Relaxed structures: Zr on InAlAs2(110)

The contact is strained to fit the semiconductor's face, in one or more orientations, and the learned potential PET-MAD chose the terminations. DFT then relaxed each cell, with the semiconductor's middle held.

A periodic cell with two interfaces (Al15As37In17Zr47), relaxed in r2SCAN:
116
Lattice="4.1556 5.9013 0 -8.3112 5.9013 0 3.013 -1.3413 37.2643" pbc="T T T"
Al -4.156 5.901 1.039
Al 0 5.901 1.039
Al 4.156 5.901 1.039
As -6.233 7.249 1.039
As -2.078 7.249 1.039
As 2.078 7.249 1.039
In -2.078 2.951 3.117
In 2.078 2.951 3.117
As -4.156 4.554 3.117
As 0 4.554 3.117
In -2.078 8.852 3.117
As -4.156 10.455 3.117
Al -4.156 5.901 5.194
Al 0 5.901 5.194
Al 4.156 5.901 5.194
As -6.233 7.249 5.194
As -2.078 7.249 5.194
As 2.078 7.249 5.194
As 0.067 4.46 7.097
As -4.21 4.489 7.217
In -2.085 2.935 7.324
In 2.155 2.856 7.328
In -2.201 8.729 7.485
As -4.072 10.73 7.47
Al -3.61 6.365 8.71
Al 0.349 5.465 9.295
As 1.978 7.32 9.65
Al 0.265 0.169 9.665
Zr -4.448 8.972 9.686
As 1.172 3.317 10.161
As -1.91 5.324 10.178
As -5.588 6.535 10.264
As -1.851 8.552 10.375
Zr -1.319 3.149 11.615
Zr 2.601 5.371 11.671
Zr -0.223 7.013 11.843
Zr -3.403 6.752 11.909
Zr -2.418 10.641 11.925
Zr 1.428 1.889 12.513
In -3.894 3.929 12.781
As 0.374 4.584 13.138
In -4.461 9.131 13.293
As -1.075 1.232 13.569
Zr -4.844 6.071 14.599
Zr -1.955 8.433 14.626
Zr -1.74 5.511 14.661
Zr 4.906 5.494 15.12
Zr -3.013 2.567 15.183
Zr 1.73 5.435 15.253
Zr -0.001 2.85 15.417
Zr 2.943 2.847 15.999
Zr -5.119 4.108 17.078
Zr -0.297 6.795 17.218
Zr -1.936 4.193 17.541
Zr -3.231 7.145 17.462
Zr 2.839 6.993 17.668
Zr 1.882 0.918 18.003
Zr 4.33 4.321 18.149
Zr 1.132 4.103 18.168
Zr 0.854 8.41 19.704
Zr -4.327 5.469 19.851
Zr -2.039 8.733 19.907
Zr -1.027 5.618 20.143
Zr -0.278 2.44 20.266
Zr 3.137 2.565 20.365
Zr 2.26 5.734 20.489
Zr 1.114 -0.294 20.985
Zr 0.984 3.941 22.439
Zr -4.984 4.044 22.449
Zr -2.934 6.988 22.422
Zr 0.274 7.112 22.522
Zr -1.977 3.826 22.555
Zr -0.628 1.165 23.289
Zr 2.46 1.318 23.264
Zr 3.893 3.924 23.341
As -1.502 8.244 24.45
As -3.637 5.266 24.547
As 1.579 5.528 24.578
Zr -2.682 2.538 25.246
Zr -2.127 10.815 25.189
Zr -1.073 5.762 25.339
Zr 0.866 2.908 25.592
Zr -3.965 7.857 25.775
Zr 3.49 5.543 26.466
As -1.116 3.929 27.172
Zr -3.858 4.663 27.336
In 2.065 0.808 27.531
As -2.487 9.703 27.57
As 2.509 3.415 27.783
In 0.528 7.353 27.752
In -2.209 7.05 27.967
Zr -0.828 1.783 28.629
Al -1.258 10.317 29.846
Al -0.988 4.424 29.915
Al 3.004 4.482 29.939
As 0.9 0.054 29.98
As -3.109 5.695 30.032
As 1.058 5.965 29.981
In 0.935 1.609 32.07
As -1.143 3.212 32.07
As 3.013 3.212 32.07
In -3.22 7.511 32.07
In 0.935 7.511 32.07
As -1.143 9.114 32.07
Al -5.298 4.56 34.148
Al -1.143 4.56 34.148
Al 3.013 4.56 34.148
As -3.22 5.908 34.148
As 0.935 5.908 34.148
As 5.091 5.908 34.148
In 0.935 1.609 36.225
As -1.143 3.212 36.225
As 3.013 3.212 36.225
In -3.22 7.511 36.225
In 0.935 7.511 36.225
As -1.143 9.114 36.225

A periodic cell with two interfaces (Al22As51In24Zr58), relaxed in r2SCAN:
155
Lattice="8.3112 5.9013 0 -8.3112 5.9013 0 5.836 -1.1916 37.7467" pbc="T T T"
As 2.078 1.348 1.039
Al -4.156 5.901 1.039
Al 0 5.901 1.039
Al 4.156 5.901 1.039
Al 8.311 5.901 1.039
As -2.078 7.249 1.039
As 2.078 7.249 1.039
As 6.233 7.249 1.039
In -2.078 2.951 3.117
In 2.078 2.951 3.117
As -4.156 4.554 3.117
As 0 4.554 3.117
As 4.156 4.554 3.117
In -2.078 8.852 3.117
In 2.078 8.852 3.117
As 0 10.455 3.117
As 2.078 1.348 5.194
Al -4.156 5.901 5.194
Al 0 5.901 5.194
Al 4.156 5.901 5.194
Al 8.311 5.901 5.194
As -2.078 7.249 5.194
As 2.078 7.249 5.194
As 6.233 7.249 5.194
As 0.123 4.497 7.15
In -2.034 3.004 7.234
As -4.151 4.532 7.202
As 0 10.337 7.165
In 2.283 2.95 7.293
In 2.122 8.778 7.339
In -2.229 8.922 7.262
As 4.157 4.763 7.463
Al 0.177 5.912 9.103
Al 8.177 5.926 9.08
Al -4.085 5.825 9.264
As 2.083 1.209 9.43
As -1.978 7.195 9.395
As 6.368 7.514 9.395
As 2.104 7.502 9.754
Al 4.387 6.402 10.37
Zr 1.6 10.088 10.736
In 6.933 3.773 10.966
As -4.012 4.182 11.136
As 0.194 4.511 11.066
As 3.94 3.804 11.441
Al 1.694 2.535 11.54
Zr 0.156 7.221 11.808
Zr -1.874 2.916 11.918
In 7.887 6.276 11.91
In -2.919 7.052 12.089
Zr 3.167 7.969 12.65
Zr 5.209 5.575 13.028
In 2.219 0.179 13.111
Zr 1.752 4.953 13.302
Zr 0.272 9.858 13.702
Zr -3.751 4.683 13.938
Zr 3.581 2.656 13.979
As -0.953 4.467 14.212
Zr 0.094 2.01 14.28
As 1.258 7.455 14.518
As 5.246 7.847 14.609
As 6.006 3.732 14.841
Zr -1.703 6.949 14.841
Zr 3.635 5.675 15.716
Zr 1.848 0.008 16.117
Zr 6.818 5.984 16.127
Zr 3.105 8.936 16.273
Zr 0.528 5.616 16.397
Zr 1.8 3.113 16.556
As -3.657 5.753 16.559
Zr -0.107 8.895 16.649
Zr -1.883 3.556 16.686
Zr 4.74 2.783 17.012
Zr -1.596 6.78 18.325
Zr 4.932 7.212 18.392
Zr 8.177 7.128 18.496
Zr 1.646 7.153 18.652
Zr 2.935 1.169 18.774
Zr 3.043 4.39 19.037
Zr 6.547 4.376 18.97
Zr 9.762 4.357 18.982
Zr -0.068 4.334 19.159
Zr -3.604 4.4 19.174
Zr 4.817 2.441 20.752
Zr 3.142 8.396 20.946
Zr 6.446 8.43 20.936
Zr -0.152 8.298 20.969
Zr 8.168 5.647 21.301
Zr 4.889 5.673 21.256
Zr 1.366 2.483 21.374
Zr 3.088 -0.115 21.482
Zr 1.491 5.602 21.509
Zr -1.586 5.596 21.823
Zr 6.502 3.822 23.29
Zr 3.291 3.847 23.418
Zr 9.829 3.835 23.374
Zr 4.633 9.888 23.353
Zr 3.367 7.04 23.567
Zr 4.793 1.325 23.732
Zr 6.716 7.031 23.66
Zr 0.194 7.085 23.955
Zr 0.207 3.759 24.119
Zr 1.678 1.014 24.346
As -1.796 5.533 24.948
As 5.038 8.213 25.446
As 2.098 5.429 25.547
In 8.109 4.995 25.593
Zr 4.958 5.478 26.002
Zr 6.459 2.345 26.125
Zr 2.283 8.106 26.172
Zr 4.101 10.845 26.282
Zr 2.895 2.853 26.396
Zr 7.524 7.864 26.85
Zr -0.181 5.173 27.184
Zr 10.049 6.283 27.937
Al 7.136 4.938 28.014
In 4.801 1.09 28.214
As 4.864 3.837 28.202
As 5.896 9.737 28.232
In 4.511 7.326 28.326
In 8.27 2.134 28.363
As 2.42 9.488 28.408
As 1.203 3.088 28.504
As 7.92 5.959 30.234
Al 1.628 4.615 30.427
As -0.314 6.143 30.376
As 3.764 0.221 30.497
Al 5.692 4.683 30.511
Al 10.052 4.652 30.517
Al -2.42 4.768 30.492
As 3.686 6.066 30.521
In 3.758 1.759 32.552
In 7.914 1.759 32.552
As 1.68 3.362 32.552
As 5.836 3.362 32.552
As 9.992 3.362 32.552
In 3.758 7.66 32.552
In 7.914 7.66 32.552
As 5.836 9.263 32.552
As 3.758 0.156 34.63
Al -2.475 4.71 34.63
Al 1.68 4.71 34.63
Al 5.836 4.71 34.63
Al 9.992 4.71 34.63
As -0.397 6.057 34.63
As 3.758 6.057 34.63
As 7.914 6.057 34.63
In 3.758 1.759 36.708
In 7.914 1.759 36.708
As 1.68 3.362 36.708
As 5.836 3.362 36.708
As 9.992 3.362 36.708
In 3.758 7.66 36.708
In 7.914 7.66 36.708
As 5.836 9.263 36.708

A periodic cell with two interfaces (Al16As37In17Zr44), relaxed in r2SCAN:
114
Lattice="4.1556 5.9013 0 -8.3112 5.9013 0 2.4991 -0.6908 37.2271" pbc="T T T"
Al -4.156 5.901 1.039
Al 0 5.901 1.039
Al 4.156 5.901 1.039
As -6.233 7.249 1.039
As -2.078 7.249 1.039
As 2.078 7.249 1.039
In -2.078 2.951 3.117
In 2.078 2.951 3.117
As -4.156 4.554 3.117
As 0 4.554 3.117
In -2.078 8.852 3.117
As -4.156 10.455 3.117
Al -4.156 5.901 5.194
Al 0 5.901 5.194
Al 4.156 5.901 5.194
As -6.233 7.249 5.194
As -2.078 7.249 5.194
As 2.078 7.249 5.194
In 2.081 3.002 7.191
As -4.128 10.435 7.228
In -2.095 2.976 7.266
As -4.173 4.566 7.269
As 0 4.557 7.271
In -2.052 8.79 7.353
Al 4.079 6.011 9.189
As -6.287 7.382 9.334
Al -4.124 5.876 9.37
Al 0.164 5.667 9.489
As 2.004 7.423 9.5
As -1.914 7.225 9.568
As -4.192 10.048 10.899
Zr -6.179 5.655 11.439
Zr 1.847 3.03 11.635
Zr -2.415 5.843 11.796
Zr 2.226 6.106 11.805
In -2.897 3.011 12.34
In -1.664 8.663 12.321
As -0.033 4.997 12.641
As -4.474 7.269 12.728
As 0.318 1.188 12.804
Zr -3.903 10.288 13.808
Zr -4.821 4.681 14.307
Zr 0.046 7.149 14.477
Zr 1.574 4.473 14.732
Zr 2.095 1.473 14.768
Zr -1.709 4.49 14.768
Zr -2.902 7.313 14.896
Zr -1.194 1.323 14.96
Zr 3.436 3.105 16.948
Zr 4.831 5.713 16.886
Zr 0.245 2.977 17.053
Zr -1.736 9.034 17.141
Zr -4.384 5.902 17.193
Zr -2.87 3.167 17.32
Zr -1.324 5.944 17.423
Zr 1.663 6.034 17.457
Zr 1.987 1.604 19.276
Zr 3.416 4.627 19.525
Zr -1.116 1.775 19.643
Zr -0.147 7.585 19.707
Zr 0.275 4.457 19.792
Zr -1.714 10.418 19.79
Zr -3.263 7.698 19.868
Zr -2.802 4.651 20.044
Zr 0.579 0.421 21.887
Zr 2.309 3.248 21.891
Zr 1.661 6.203 21.931
Zr -4.773 6.267 22.037
Zr -0.226 9.152 22.31
Zr -1.075 3.121 22.583
Zr -1.47 6.173 22.607
Zr -3.067 9.062 22.733
Al 3.414 4.962 23.888
As 1.246 2.132 24.028
As 0.854 7.479 24.234
As -3.756 6.71 24.453
Zr -6.218 5.381 24.95
Zr 0.576 4.749 25.029
Zr -2.704 4.232 25.054
Zr -1.599 8.021 25.29
Zr -0.839 1.371 25.41
Zr 3.327 2.98 25.689
As -1.308 5.783 26.807
As -0.46 9.765 26.907
As 2.386 5.062 27.21
Zr -3.916 6.363 27.304
Zr 0.786 7.256 27.355
In 1.348 1.276 27.461
In -1.032 3.213 27.837
In -3.005 9.326 28.028
Al -1.599 5.05 29.878
Al 2.433 5.375 29.873
As -3.749 6.456 29.919
As 0.327 6.641 29.936
Al -1.821 10.954 29.923
As 0.448 0.697 29.952
In 0.421 2.26 32.033
As -1.657 3.863 32.033
As 2.499 3.863 32.033
In -3.734 8.161 32.033
In 0.421 8.161 32.033
As -1.657 9.764 32.033
Al -5.812 5.211 34.11
Al -1.657 5.211 34.11
Al 2.499 5.211 34.11
As -3.734 6.558 34.11
As 0.421 6.558 34.11
As 4.577 6.558 34.11
In 0.421 2.26 36.188
As -1.657 3.863 36.188
As 2.499 3.863 36.188
In -3.734 8.161 36.188
In 0.421 8.161 36.188
As -1.657 9.764 36.188

A periodic cell with two interfaces (Al11As27In11Zr31), relaxed in r2SCAN:
80
Lattice="0 5.9013 0 -8.3112 0 0 3.1421 -2.3312 38.7246" pbc="T T T"
Al -4.156 0 1.039
Al 0 0 1.039
As -6.233 1.348 1.039
As -2.078 1.348 1.039
In -6.233 2.951 3.117
In -2.078 2.951 3.117
As -4.156 4.554 3.117
As 0 4.554 3.117
Al -4.156 0 5.194
Al 0 0 5.194
As -6.233 1.348 5.194
As -2.078 1.348 5.194
In -6.125 2.939 7.247
In -2.173 3.004 7.252
As 0.048 4.488 7.29
As -4.181 4.655 7.32
Al 0.108 0.101 9.223
As -2.143 1.202 9.215
As -6.155 1.57 9.455
Al -4.166 -0.287 9.691
Zr -0.202 2.924 10.171
In -2.917 3.655 11.384
As 0.55 5.046 11.462
Zr -5.771 3.227 11.812
Zr -1.703 0.676 11.915
As -4.482 0.586 12.098
As 0.429 1.991 12.747
Zr -0.991 3.958 13.624
Zr -6.518 0.025 13.761
Zr -3.667 2.244 14.149
Zr -3.597 -0.723 14.36
Zr -1.045 1.046 14.974
Zr -6.549 3.032 14.985
Zr -2.291 3.448 16.65
Zr -5.049 0.936 16.665
Zr 0.389 -0.826 16.776
Zr 0.422 2.116 17.633
Zr -5.18 4.004 17.594
Zr -2.2 0.405 17.827
Zr -3.811 2.091 19.443
Zr -1.067 3.883 19.514
Zr 1.521 0.196 19.612
Zr -6.545 3.168 20.334
Zr -3.923 -0.868 20.458
Zr -1.554 0.92 21.265
Zr -4.562 1.809 22.342
Zr -1.491 3.876 22.356
Zr 1.61 -0.735 22.558
Zr 0.681 2.191 23.038
As -0.728 0.153 24.034
Zr -3.389 -0.699 24.189
As -5.522 3.428 24.434
Zr -2.616 2.291 24.707
Zr -6.083 0.829 25.304
Zr 0.119 3.831 25.425
As -3.765 0.649 26.581
Zr -0.903 0.839 26.843
Zr -4.971 3.678 27.063
Al -2.161 4.018 27.166
As 1.222 -0.702 27.422
As -1.122 2.352 29.194
In -3.025 0.385 29.269
As -4.99 2.267 29.432
In 1.111 0.902 29.538
As 1.051 -0.968 31.421
Al -1.021 3.543 31.417
As -3.075 -1.004 31.486
Al -5.159 3.582 31.465
In -3.091 0.619 33.53
In 1.064 0.619 33.53
As -5.169 2.222 33.53
As -1.013 2.222 33.53
As -3.091 -0.983 35.608
As 1.064 -0.983 35.608
Al -5.169 3.57 35.608
Al -1.013 3.57 35.608
In -3.091 0.619 37.686
In 1.064 0.619 37.686
As -5.169 2.222 37.686
As -1.013 2.222 37.686
